Relaxed crystal structures

Hf2ZrO6 (P42/mnm), relaxed in r2SCAN:
{"group": "P4_2/mnm", "cell": {"a": 4.848, "c": 9.698}, "sites": [["Zr", "2a", 0, 0, 0], ["Hf", "4e", 0, 0, 0.3333], ["O", "4f", 0.3064, 0.3064, 0], ["O", "8j", 0.3048, 0.3048, 0.332]]}

ThZrO4 (P2/c), relaxed in r2SCAN:
{"group": "P2/c", "cell": {"a": 5.342, "b": 5.568, "c": 5.515, "beta": 95.31}, "sites": [["Th", "2e", 0, 0.7629, 0.25], ["Zr", "2f", 0.5, 0.297, 0.25], ["O", "4g", 0.2621, 0.4532, 0.4847], ["O", "4g", 0.2467, 0.0657, 0.0846]]}

Th2ZrO6 (P-3m1), relaxed in r2SCAN:
{"group": "P-3m1", "cell": {"a": 3.88, "c": 9.282}, "sites": [["Zr", "1a", 0, 0, 0], ["Th", "2d", "1/3", "2/3", 0.3209], ["O", "2c", 0, 0, 0.23], ["O", "2d", "1/3", "2/3", 0.0659], ["O", "2d", "1/3", "2/3", 0.5896]]}

Th7Zr3O20 (P-1), relaxed in r2SCAN:
{"group": "P-1", "cell": {"a": 7.788, "b": 7.873, "c": 16.198, "alpha": 77.27, "beta": 78.08, "gamma": 60.8}, "sites": [["Th", "2i", 0.9951, 0.2444, 0.0012], ["Th", "2i", 0.5859, 0.8471, 0.1938], ["Th", "2i", 0.5938, 0.3557, 0.1917], ["Th", "2i", 0.1954, 0.4519, 0.395], ["Th", "2i", 0.1945, 0.9497, 0.3928], ["Th", "2i", 0.6939, 0.4515, 0.3966], ["Th", "2i", 0.6962, 0.9517, 0.3984], ["Zr", "2i", 0.4795, 0.2366, 0.0095], ["Zr", "2i", 0.0782, 0.8389, 0.2047], ["Zr", "2i", 0.0928, 0.3686, 0.1907], ["O", "2i", 0.1788, 0.402, 0.0385], ["O", "2i", 0.6504, 0.9359, 0.0416], ["O", "2i", 0.0844, 0.9239, 0.0768], ["O", "2i", 0.6531, 0.3262, 0.046], ["O", "2i", 0.7713, -0.0044, 0.2364], ["O", "2i", 0.2426, 0.5375, 0.2392], ["O", "2i", 0.7063, 0.5194, 0.2534], ["O", "2i", 0.2437, 0.9424, 0.2413], ["O", "2i", 0.4012, 0.204, 0.1605], ["O", "2i", 0.9443, 0.6651, 0.1526], ["O", "2i", 0.4925, 0.6837, 0.1175], ["O", "2i", 0.9421, 0.2629, 0.1483], ["O", "2i", 0.3344, 0.1054, 0.4513], ["O", "2i", 0.3531, 0.6016, 0.4439], ["O", "2i", 0.8526, 0.111, 0.447], ["O", "2i", 0.8499, 0.5877, 0.4486], ["O", "2i", 0.5408, 0.2898, 0.3462], ["O", "2i", 0.5401, 0.8183, 0.3461], ["O", "2i", 0.0634, 0.2998, 0.3252], ["O", "2i", 0.0317, 0.7973, 0.3513]]}

ThZr2O6 (P-1), relaxed in r2SCAN:
{"group": "P-1", "cell": {"a": 7.518, "b": 7.668, "c": 17.892, "alpha": 91.09, "beta": 92.18, "gamma": 63.69}, "sites": [["Zr", "2i", 0.0387, 0.0981, 0.0891], ["Zr", "2i", 0.5931, 0.039, 0.0839], ["Zr", "2i", 0.6175, 0.5676, 0.0677], ["Zr", "2i", 0.0611, 0.6301, 0.0731], ["Zr", "2i", 0.7032, 0.7632, 0.2426], ["Zr", "2i", 0.2397, 0.7139, 0.2398], ["Zr", "2i", 0.2727, 0.2318, 0.2274], ["Zr", "2i", 0.7162, 0.3018, 0.2302], ["Th", "2i", 0.4107, 0.4147, 0.4081], ["Th", "2i", 0.4035, 0.924, 0.4081], ["Th", "2i", 0.9076, 0.4177, 0.4053], ["Th", "2i", 0.9142, 0.9146, 0.4046], ["O", "2i", 0.9316, 0.4246, 0.05], ["O", "2i", 0.8927, 0.9159, 0.0262], ["O", "2i", 0.3529, 0.5423, 0.0431], ["O", "2i", 0.5169, 0.831, 0.0182], ["O", "2i", 0.7267, 0.2396, 0.1086], ["O", "2i", 0.7613, 0.7557, 0.1286], ["O", "2i", 0.3033, 0.1236, 0.1156], ["O", "2i", 0.1454, 0.8304, 0.1351], ["O", "2i", 0.5847, 0.0939, 0.2084], ["O", "2i", 0.5555, 0.5793, 0.1817], ["O", "2i", 0.0194, 0.1803, 0.2045], ["O", "2i", 0.1561, 0.5003, 0.1769], ["O", "2i", 0.3989, 0.8982, 0.2659], ["O", "2i", 0.4137, 0.4305, 0.2787], ["O", "2i", 0.9477, 0.8235, 0.2706], ["O", "2i", 0.8332, 0.4851, 0.2804], ["O", "2i", 0.2379, 0.2438, 0.3492], ["O", "2i", 0.2445, 0.7489, 0.3633], ["O", "2i", 0.7571, 0.2254, 0.3495], ["O", "2i", 0.716, 0.7781, 0.3657], ["O", "2i", 0.0767, 0.0965, 0.4559], ["O", "2i", 0.0836, 0.5782, 0.451], ["O", "2i", 0.5774, 0.098, 0.4566], ["O", "2i", 0.5883, 0.5751, 0.4524]]}

ThZrO4 (C2/c), relaxed in r2SCAN:
{"group": "I2/a", "cell": {"a": 5.53, "b": 11.216, "c": 5.297, "beta": 95.22}, "sites": [["Th", "4e", 0.25, 0.6172, 0], ["Zr", "4e", 0.25, 0.15, 0], ["O", "8f", 0.084, 0.4657, 0.2477], ["O", "8f", 0.9924, 0.7246, 0.2669]]}

ThZrO4 (P2/c), relaxed in HSEsol:
{"group": "P2/c", "cell": {"a": 5.294, "b": 5.505, "c": 5.458, "beta": 95.29}, "sites": [["Th", "2e", 0, 0.7627, 0.25], ["Zr", "2f", 0.5, 0.2968, 0.25], ["O", "4g", 0.2623, 0.4548, 0.4848], ["O", "4g", 0.2471, 0.0643, 0.0835]]}
